Relaxed surfaces of MnCrAlInTi4 (P4/mmm)

Miller indices refer to the conventional cell with roughly a = 4.3 Å, c = 6.6 Å. A slab's termination, or an adsorbate's site, needn't be the most stable one. Unless it was free, the lattice is the bulk crystal's, which may come from another functional.

A (001) slab (2 Al, 2 Cr, 2 In, 2 Mn and 8 Ti atoms, net moment 0.5 μB), relaxed in r2SCAN with the first 6 atoms held:
16
Lattice="4.4123 0 0 0 4.4123 0 0 0 25.6537" pbc="T T F"
Al 0 0 11.916
In 2.206 2.206 11.916
Ti 2.206 0 13.738
Ti 0 2.206 13.738
Mn 0 0 15.11
Cr 2.206 2.206 15.11
Ti 2.206 0 7.349
Ti 0 2.206 7.349
Mn 0 0 8.717
Cr 2.206 2.206 8.69
Ti 2.206 0 10.091
Ti 0 2.206 10.091
Ti 2.206 0 16.534
Ti 0 2.206 16.534
Al 0 0 18.142
In 2.206 2.206 18.347

A (001) slab (8 Al, 8 Cr, 8 In, 8 Mn and 32 Ti atoms, net moment 2.3 μB), relaxed in r2SCAN:
64
Lattice="6.24 0 0 0 12.48 0 0 0 27.4751" pbc="T T F"
In 3.12 0.02 7.325
In 0 3.1 7.325
Al 0 0.002 7.538
Al 3.12 3.118 7.538
Ti 1.558 4.842 9.072
Ti 4.682 4.842 9.072
Ti 1.562 10.758 9.072
Ti 4.678 10.758 9.072
Ti 1.56 1.56 9.168
Ti 4.68 1.56 9.168
Ti 1.56 7.8 9.201
Ti 4.68 7.8 9.201
Cr 0 3.144 10.514
Mn 3.12 3.137 10.499
Cr 3.12 6.271 10.545
Cr 0 9.329 10.545
Mn 0 12.463 10.499
Cr 3.12 12.456 10.514
Mn 0 6.265 10.562
Mn 3.12 9.335 10.562
Ti 1.56 1.56 11.938
Ti 4.68 1.56 11.938
Ti 1.557 4.687 11.877
Ti 4.683 4.687 11.877
Ti 1.56 7.8 11.947
Ti 4.68 7.8 11.947
Ti 1.563 10.913 11.877
Ti 4.677 10.913 11.877
Al 3.12 3.147 13.74
In 0 3.156 13.735
Al 0 6.213 13.735
In 3.12 6.204 13.74
In 0 9.396 13.74
Al 3.12 9.387 13.735
In 3.12 12.444 13.735
Al 0 12.453 13.74
Ti 1.56 1.56 15.528
Ti 4.68 1.56 15.528
Ti 1.56 7.8 15.537
Ti 4.68 7.8 15.537
Ti 1.563 4.673 15.598
Ti 4.677 4.673 15.598
Ti 1.557 10.927 15.598
Ti 4.683 10.927 15.598
Mn 0 0.025 16.913
Cr 3.12 0.031 16.93
Cr 0 3.089 16.93
Mn 3.12 3.095 16.913
Mn 0 6.223 16.976
Cr 3.12 6.216 16.962
Cr 0 9.384 16.962
Mn 3.12 9.377 16.976
Ti 1.56 1.56 18.275
Ti 4.68 1.56 18.275
Ti 1.56 7.8 18.307
Ti 4.68 7.8 18.307
Ti 1.562 4.518 18.404
Ti 4.678 4.518 18.404
Ti 1.558 11.082 18.404
Ti 4.682 11.082 18.404
Al 0 6.242 19.937
Al 3.12 9.358 19.937
In 3.12 6.26 20.15
In 0 9.34 20.15
